Relaxed surfaces of LaIn7Ga16N24 (Pm)

Miller indices refer to the conventional cell with roughly a = 7.9 Å, b = 10.0 Å, c = 7.9 Å, beta = 94.0°. A slab's termination, or an adsorbate's site, needn't be the most stable one. Unless it was free, the lattice is the bulk crystal's, which may come from another functional.

A (010) slab (32 Ga, 14 In, 2 La and 48 N atoms), relaxed in r2SCAN with the first 48 atoms held:
96
Lattice="7.8532 0 0 -0.5789 7.8306 0 0 0 33.906" pbc="T T F"
Ga 7.176 0.656 12.773
Ga 2.52 1.329 12.804
Ga 2.942 4.57 12.778
Ga 6.145 5.243 12.804
N 0.699 2.035 12.885
N 3.805 2.811 12.918
N 4.33 5.961 12.912
N -0.435 6.734 12.875
N 1.586 4.775 14.132
N 2.82 0.073 14.276
N 5.969 0.858 14.266
Ga 0.373 3.279 14.347
N 6.418 4.011 14.3
Ga 0.828 6.538 14.333
Ga 5.086 2.577 14.391
Ga 4.091 7.237 14.382
In 7.112 0.681 16.099
In 2.555 1.199 16.099
N 0.706 2.391 16.099
N 4.186 2.624 16.099
La 2.855 4.574 16.099
In 6.25 5.209 16.099
N 4.438 6.383 16.099
N -0.041 6.726 16.099
Ga 5.086 2.577 17.807
Ga 4.091 7.237 17.816
N 2.82 0.073 17.922
N 5.969 0.858 17.933
Ga 0.373 3.279 17.851
N 6.418 4.011 17.898
Ga 0.828 6.538 17.865
N 1.586 4.775 18.066
N 0.699 2.035 19.313
N 3.805 2.811 19.28
N 4.33 5.961 19.286
N -0.435 6.734 19.323
Ga 7.176 0.656 19.425
Ga 2.52 1.329 19.394
Ga 2.942 4.57 19.42
Ga 6.145 5.243 19.395
N 2.773 0.386 21.093
N 6.188 0.847 21.093
In 4.992 2.647 21.093
In 0.452 3.242 21.093
N 6.407 4.299 21.093
N 2.007 4.756 21.093
In 0.789 6.546 21.093
In 4.075 7.139 21.093
N 5.901 0.819 7.944
N 1.681 4.735 7.933
N 2.788 0.059 7.962
N 6.425 3.975 7.962
Ga 5.277 2.552 8.107
Ga 0.35 3.484 8.102
Ga 1.058 6.468 8.103
Ga 3.987 7.402 8.104
N 0.698 2.04 9.31
N 3.807 2.798 9.307
Ga 2.978 4.55 9.331
N 4.34 5.955 9.306
N -0.409 6.715 9.309
Ga 7.188 0.635 9.351
Ga 2.505 1.337 9.358
Ga 6.144 5.254 9.357
N 2.772 0.401 11.107
N 6.218 0.838 11.088
In 5.01 2.644 11.135
In 0.454 3.247 11.126
N 6.409 4.315 11.109
N 2.03 4.751 11.064
In 0.803 6.548 11.128
In 4.079 7.148 11.13
Ga 7.149 0.666 22.767
Ga 2.51 1.341 22.756
Ga 2.951 4.57 22.82
Ga 6.14 5.253 22.758
N 0.688 2.048 22.874
N 3.803 2.805 22.877
N 4.332 5.971 22.879
N -0.433 6.738 22.859
N 2.793 0.079 24.254
N 5.908 0.864 24.292
N 6.438 4.004 24.256
N 1.679 4.781 24.265
Ga 0.818 6.515 24.345
Ga 5.045 2.639 24.411
Ga 0.403 3.307 24.357
Ga 4.039 7.189 24.403
In 7.338 0.687 25.899
In 2.613 1.47 25.857
In 6.069 5.357 25.878
N 4.052 2.955 26.029
N 0.705 2.397 26.084
N 4.207 6.26 26.077
N -0.094 6.641 26.082
La 2.576 4.707 26.504

A (10-1) slab (32 Ga, 14 In, 2 La and 48 N atoms), relaxed in r2SCAN with the first 48 atoms held:
96
Lattice="9.987 0 0 0 10.688 0 0 0 25.4229" pbc="T T F"
N 1.967 6.11 10.634
N 8.02 6.11 10.634
N 1.833 0.654 10.757
N 8.153 0.654 10.757
Ga 1.717 2.602 10.794
Ga 8.27 2.602 10.794
In 4.993 2.684 10.849
Ga 1.752 8.032 10.763
In 4.993 8.006 10.847
Ga 8.235 8.032 10.763
N 4.993 0.513 10.925
N 4.993 5.837 10.955
N 0 2.991 11.629
N 0 8.456 11.612
In 0 0.006 11.716
La 0 5.394 11.701
N 3.187 3.374 11.838
N 6.8 3.374 11.838
Ga 3.321 5.338 11.767
Ga 6.666 5.338 11.767
N 3.214 8.721 11.849
N 6.773 8.721 11.849
Ga 3.326 10.668 11.779
Ga 6.661 10.668 11.779
N 3.224 0.706 13.574
N 6.763 0.706 13.574
N 3.181 6.04 13.597
N 6.806 6.04 13.597
Ga 3.295 2.664 13.656
Ga 6.691 2.664 13.656
Ga 3.295 8 13.663
Ga 6.692 8 13.663
In 0 2.618 13.756
In 0 8.071 13.778
N 0 0.443 13.868
N 0 5.916 14.003
N 4.993 3.178 14.491
N 4.993 8.518 14.491
In 4.993 0.01 14.598
In 4.993 5.352 14.578
Ga 1.766 10.677 14.633
Ga 8.221 10.677 14.633
N 1.799 3.381 14.694
N 8.188 3.381 14.694
Ga 1.708 5.338 14.694
Ga 8.279 5.338 14.694
N 1.823 8.715 14.738
N 8.164 8.715 14.738
N 3.21 6.051 7.798
N 6.777 6.051 7.798
N 3.194 0.719 7.905
N 6.793 0.719 7.905
N 0 0.518 8.16
Ga 3.314 2.498 8.218
Ga 6.673 2.498 8.218
In 0 2.569 8.157
N 0 5.841 8.209
Ga 3.31 7.824 8.187
Ga 6.677 7.824 8.187
In 0 7.897 8.164
In 4.993 0.009 8.717
N 4.993 3.235 8.707
In 4.993 5.378 8.7
N 4.993 8.55 8.703
Ga 1.704 0.027 8.849
Ga 8.283 0.027 8.849
Ga 1.752 5.374 8.805
Ga 8.235 5.374 8.805
N 1.806 3.405 8.946
N 8.181 3.405 8.946
N 1.811 8.756 8.903
N 8.176 8.756 8.903
N 1.836 0.721 16.474
N 8.15 0.721 16.474
Ga 1.727 2.667 16.557
Ga 8.26 2.667 16.557
N 1.799 6.077 16.567
N 8.188 6.077 16.567
Ga 1.66 8.066 16.617
Ga 8.327 8.066 16.617
N 4.993 0.552 16.723
In 4.993 2.69 16.71
N 4.993 5.888 16.734
In 4.993 8.03 16.725
Ga 3.311 5.166 17.244
Ga 6.676 5.166 17.244
Ga 3.321 10.501 17.177
Ga 6.666 10.501 17.177
N 0 3.076 17.332
In 0 5.153 17.266
N 0 8.665 17.31
N 3.19 3.379 17.541
N 6.797 3.379 17.541
N 3.185 8.731 17.563
N 6.802 8.731 17.563
La 0 0.097 17.903

A (13-1) slab (64 Ga, 28 In, 4 La and 96 N atoms), relaxed in r2SCAN with the first 96 atoms held:
192
Lattice="10.688 0 0 -5.3468 19.9421 0 0 0 25.5122" pbc="T T F"
N 1.967 2.365 10.736
N 7.314 2.362 10.707
N 7.513 5.949 10.718
N 2.165 5.95 10.718
N 1.971 12.304 10.705
Ga 0.009 12.424 10.701
N 7.305 12.353 10.703
N -2.993 15.908 10.725
N 2.231 15.923 10.717
Ga 0.02 2.482 10.797
Ga 5.351 2.49 10.788
In -0.008 5.875 10.761
In 5.333 5.857 10.772
Ga 0.006 9.145 10.801
Ga 5.363 9.133 10.803
Ga 5.348 12.4 10.782
In -0.007 15.833 10.769
La 5.292 15.846 10.761
N 7.31 9.127 10.935
Ga 0.003 19.091 10.857
N 1.96 19.136 10.936
Ga 5.352 19.172 10.876
N 1.969 9.151 10.952
N -3.374 19.109 10.979
N -0.767 10.804 11.406
N 4.649 0.836 11.582
N 9.982 0.877 11.608
N 4.689 10.764 11.583
Ga 2.688 0.835 11.715
Ga 8.024 0.842 11.712
Ga -2.689 10.8 11.656
Ga 2.741 10.79 11.702
N 4.851 4.03 11.829
N -0.513 4.056 11.814
In 2.682 4.124 11.774
In 8.004 4.122 11.775
Ga 2.679 7.523 11.77
Ga 8.032 7.516 11.773
N -0.696 7.632 11.839
N 4.637 7.63 11.79
N -0.445 13.97 11.846
In 2.615 14.048 11.802
In -2.62 14.067 11.791
Ga -2.604 17.491 11.793
Ga 2.654 17.535 11.808
N 4.77 13.853 11.914
N -0.656 17.581 11.876
N 4.576 17.754 11.929
In 5.336 0.894 13.643
N 2.17 0.969 13.599
N 7.51 0.97 13.599
N 7.316 7.323 13.586
N 1.962 7.373 13.584
Ga 5.354 7.443 13.583
La -0.051 10.866 13.643
N 2.352 10.928 13.606
N 7.576 10.943 13.598
N -3.376 17.324 13.588
N 1.965 17.327 13.618
In -0.01 0.876 13.653
Ga 0.02 4.152 13.685
Ga 5.351 4.165 13.683
Ga 0.005 7.419 13.663
In 5.338 10.853 13.65
Ga 5.348 14.11 13.738
Ga 0.018 17.444 13.679
Ga 5.349 17.452 13.669
N 1.967 4.147 13.816
N 7.314 4.171 13.834
N -3.383 14.156 13.818
Ga 0.009 14.192 13.758
N 1.971 14.129 13.86
N 4.578 5.824 14.287
N -0.654 5.784 14.465
Ga 2.656 5.819 14.538
N -0.707 15.839 14.49
N 4.647 15.798 14.464
Ga 8.086 5.81 14.584
Ga -2.666 15.803 14.593
Ga 2.687 15.797 14.597
Ga 2.688 2.536 14.655
Ga 8.024 2.542 14.651
N -0.706 2.65 14.672
N 4.649 2.652 14.72
N 4.9 8.99 14.728
In 2.725 9.086 14.672
In 7.96 9.067 14.683
Ga 2.741 12.51 14.675
Ga -2.689 12.555 14.69
N -0.515 19.018 14.695
N 4.849 18.992 14.71
In -2.686 19.084 14.657
In 2.68 19.086 14.656
N -0.573 8.873 14.796
N 4.689 12.6 14.757
N -0.767 12.774 14.811
La 5.206 0.878 7.432
N 2.272 0.955 7.872
N 7.359 0.981 7.873
N 1.965 7.345 7.883
N 7.3 7.351 7.888
N 2.174 10.93 7.851
N 7.525 10.936 7.856
N -3.405 17.333 7.935
N 1.923 17.372 7.871
In 0.12 10.849 8.025
In 5.472 10.87 8.032
In 0.203 0.887 8.089
N 1.936 4.15 8.149
N 7.288 4.153 8.138
N 1.927 14.12 8.124
Ga 5.436 14.162 8.123
Ga 5.474 17.405 8.063
Ga 0.175 7.387 8.158
Ga 5.514 7.417 8.182
N -3.44 14.141 8.171
Ga 0.126 14.153 8.224
Ga 0.15 17.378 8.233
Ga 0.127 4.168 8.28
Ga 5.484 4.204 8.318
N 4.543 15.798 8.358
Ga 2.629 15.795 8.632
N -0.747 5.808 8.674
N 4.596 5.839 8.686
Ga 7.983 5.806 8.747
N -0.738 15.769 8.661
Ga 7.953 2.503 8.83
Ga 2.64 5.805 8.751
In 2.642 9.104 8.809
In 8 9.103 8.806
Ga -2.718 12.516 8.825
Ga 2.64 12.507 8.819
Ga -2.686 15.777 8.751
In 2.601 19.139 8.816
Ga 2.673 2.564 8.882
N 9.949 2.607 8.926
N 4.623 2.656 8.946
N -0.536 8.992 8.87
N 4.796 9.031 8.885
N -0.752 12.61 8.869
N 4.603 12.622 8.91
In -2.682 19.048 8.895
N -0.535 18.977 8.947
N 4.792 18.99 8.918
N 1.926 2.262 16.433
Ga 0.008 2.39 16.508
N 2.208 5.979 16.503
N 1.93 12.362 16.506
N 7.272 12.352 16.541
N -3.213 15.897 16.517
N 2.128 15.926 16.515
N 7.268 2.444 16.554
In 0.034 5.945 16.556
N 7.705 5.904 16.557
Ga -0.035 12.488 16.637
Ga 5.317 12.459 16.635
In -0.023 15.824 16.622
In 5.321 15.838 16.61
Ga 5.231 2.451 16.665
La 5.264 5.79 16.716
Ga -0.032 9.151 16.704
N 1.911 9.201 16.716
Ga 5.304 9.187 16.746
N -3.432 19.093 16.748
Ga -0.038 19.105 16.655
N 1.916 19.126 16.734
Ga 5.298 19.131 16.675
N 7.279 9.114 16.801
Ga 2.819 0.769 17.158
Ga 8.105 0.83 17.155
Ga -2.55 10.778 17.157
N -0.741 10.826 17.216
Ga 2.803 10.809 17.169
Ga -2.507 17.512 17.235
Ga 2.835 17.538 17.234
N 4.621 0.786 17.295
N 9.915 0.844 17.254
Ga 2.786 7.624 17.297
Ga 8.294 7.559 17.287
N 4.607 10.847 17.303
In 8.405 4.071 17.401
In -2.505 14.081 17.417
In 2.795 14.098 17.414
N -0.194 4.03 17.518
In 2.47 4.04 17.509
N -0.722 17.574 17.525
N 4.619 17.589 17.53
N 4.845 14.034 17.596
N 4.525 3.888 17.687
N -0.615 7.622 17.664
N 4.545 7.734 17.677
N -0.453 14.032 17.677

A (11-1) slab (48 Ga, 21 In, 3 La and 72 N atoms), relaxed in r2SCAN with the first 48 atoms held:
144
Lattice="10.688 0 0 -5.3449 11.5258 0 0 0 29.2302" pbc="T T F"
N 2.17 3.444 12.808
N 7.51 3.444 12.807
N -2.991 9.199 12.82
N 2.232 9.208 12.806
In -0.01 3.39 12.901
In 5.336 3.4 12.883
Ga 2.688 5.328 12.938
Ga 8.024 5.332 12.932
N -0.706 5.435 12.896
N 4.649 5.461 12.937
In -0.006 9.156 12.896
La 5.294 9.163 12.883
Ga 2.656 11.15 12.945
N 4.578 11.4 12.94
Ga -2.602 11.104 12.954
N -0.654 11.223 12.98
Ga 0.011 6.17 14.542
N 1.971 0.331 14.592
N 7.312 0.349 14.616
Ga 0.007 0.482 14.598
Ga 5.365 0.48 14.61
In 2.661 2.39 14.637
In 8.027 2.391 14.635
N 1.973 6.068 14.605
N 7.307 6.11 14.578
Ga 5.35 6.189 14.624
N -0.492 2.337 14.729
N 4.832 2.351 14.704
In -2.618 8.137 14.664
In 2.617 8.126 14.683
N -0.443 8.082 14.76
N 4.772 8.014 14.878
N -0.766 5.119 15.962
N 4.691 5.173 16.135
N -0.706 11.022 16.115
N 4.649 10.973 16.113
Ga 8.001 5.241 16.181
Ga 2.743 5.256 16.225
Ga -2.664 11.043 16.222
Ga 2.688 11.039 16.228
Ga 0.007 3.38 16.268
Ga 5.365 3.371 16.276
Ga 5.35 9.149 16.329
Ga 0.011 9.229 16.305
N 7.312 3.432 16.392
N 1.971 3.461 16.396
N -3.381 9.228 16.375
N 1.973 9.226 16.425
La 5.184 0.215 7.46
N 2.227 0.479 7.845
N 7.406 0.516 7.847
N 2.178 6.314 7.83
N 7.535 6.324 7.83
N 4.639 8.344 7.902
N 4.656 2.386 8.005
N -0.736 2.502 7.992
In 5.463 6.418 8.031
In 0.118 6.485 8.025
N -0.731 8.421 7.973
In 0.147 0.617 8.056
Ga 8.148 2.155 8.247
Ga 2.855 8 8.237
Ga 2.854 2.205 8.277
Ga -2.521 8.017 8.258
Ga 5.365 3.24 9.541
Ga 5.329 9.077 9.544
N 1.954 3.201 9.629
N 7.318 3.205 9.621
Ga -0.006 3.343 9.555
In 2.698 5.219 9.604
In 8.021 5.222 9.606
N 1.952 8.983 9.616
Ga 0.001 9.109 9.644
In 2.637 11.023 9.62
N 4.863 5.137 9.683
N -0.499 5.226 9.679
N -3.395 8.973 9.667
In -2.658 10.988 9.712
N -0.502 10.963 9.772
N 4.834 10.957 9.771
N 4.581 7.967 10.98
N -0.697 2.384 11.13
N 4.642 2.329 11.155
N -0.657 8.054 11.152
Ga 2.66 8.096 11.231
Ga 5.357 0.513 11.304
Ga -0.004 0.579 11.319
Ga 2.692 2.376 11.28
Ga 8.031 2.381 11.267
Ga 0.027 6.238 11.289
Ga 5.35 6.214 11.26
Ga -2.609 8.105 11.279
N 1.967 0.563 11.441
N 7.31 0.574 11.403
N 1.973 6.283 11.396
N 7.316 6.31 11.398
N 2.168 0.558 17.794
N 7.528 0.557 17.803
N 2.322 6.311 17.802
N 7.606 6.316 17.81
In -0.006 0.532 17.857
In 5.346 0.527 17.87
Ga 2.686 2.446 17.898
Ga 8.043 2.447 17.904
N -0.685 2.602 17.935
N 4.647 2.575 17.915
La -0.087 6.29 17.89
In 5.364 6.288 17.856
Ga 2.744 8.208 17.907
Ga -2.677 8.269 17.906
N -0.76 8.55 17.924
N 4.693 8.351 17.962
N 1.962 3.218 19.577
N 7.302 3.187 19.584
Ga 5.35 3.336 19.613
N -3.392 8.995 19.591
N 1.956 8.979 19.562
Ga 5.351 9.115 19.645
Ga 0.003 9.153 19.624
Ga 0.003 3.301 19.695
In 2.721 5.218 19.676
N 4.876 5.215 19.708
In -2.652 10.994 19.651
N -0.503 11.012 19.733
In 2.673 10.989 19.666
N 4.83 10.971 19.694
In 7.989 5.192 19.755
N -0.566 5.106 19.938
Ga 2.79 2.149 20.941
Ga -2.555 7.915 20.932
Ga 2.774 7.927 20.939
Ga 0.16 0.649 21.019
Ga 5.494 0.725 21.029
Ga 8.137 2.123 20.955
Ga 5.478 6.482 21.023
N -0.728 8.041 21.001
N -0.735 2.253 21.106
N 4.607 2.348 21.075
Ga 0.148 6.406 21.106
N 4.592 8.102 21.082
N 1.964 0.546 21.334
N 1.966 6.319 21.342
N 7.287 0.537 21.358
N 7.269 6.348 21.378
